Relaxed crystal structures

BaNi2Si2 (Cmcm), relaxed in r2SCAN:
{"group": "Cmcm", "cell": {"a": 6.45, "b": 5.326, "c": 11.484}, "sites": [["Ba", "4c", 0, 0.2029, 0.25], ["Ni", "8e", 0.204, 0, 0], ["Si", "8f", 0, 0.3113, 0.565]]}

Hf3NiSi3 (C2/m), relaxed in r2SCAN:
{"group": "C2/m", "cell": {"a": 9.717, "b": 3.809, "c": 12.788, "beta": 110}, "sites": [["Hf", "4i", 0.0208, 0, 0.3779], ["Hf", "4i", 0.1067, 0, 0.9202], ["Hf", "4i", 0.2474, 0, 0.2267], ["Ni", "4i", 0.2616, 0, 0.6044], ["Si", "4i", 0.3627, 0, 0.4569], ["Si", "4i", 0.3853, 0, 0.9243], ["Si", "4i", 0.4663, 0, 0.7653]]}

Zr2Ni2Si3 (C2/m), relaxed in r2SCAN:
{"group": "C2/m", "cell": {"a": 9.771, "b": 3.881, "c": 13.105, "beta": 120.73}, "sites": [["Zr", "4i", -0.0176, 0, 0.3586], ["Zr", "4i", 0.0918, 0, 0.9246], ["Ni", "4i", 0.2798, 0, 0.1787], ["Ni", "4i", 0.2623, 0, 0.5665], ["Si", "4i", 0.3458, 0, 0.4294], ["Si", "4i", 0.3589, 0, 0.9013], ["Si", "4i", 0.4492, 0, 0.7563]]}

Nb2Ni2Si3 (Cmcm), relaxed in r2SCAN:
{"group": "Cmcm", "cell": {"a": 3.673, "b": 16.168, "c": 6.397}, "sites": [["Nb", "4c", 0, 0.0454, 0.25], ["Nb", "4c", 0, 0.8486, 0.25], ["Ni", "8f", 0, 0.3066, 0.5551], ["Si", "4c", 0, 0.2236, 0.25], ["Si", "8f", 0, 0.4343, 0.0628]]}

Ti2Ni2Si3 (Cmcm), relaxed in r2SCAN:
{"group": "Cmcm", "cell": {"a": 3.666, "b": 15.983, "c": 6.353}, "sites": [["Ti", "4c", 0, 0.0485, 0.25], ["Ti", "4c", 0, 0.8467, 0.25], ["Ni", "8f", 0, 0.3047, 0.5508], ["Si", "4c", 0, 0.2228, 0.25], ["Si", "8f", 0, 0.4343, 0.0637]]}
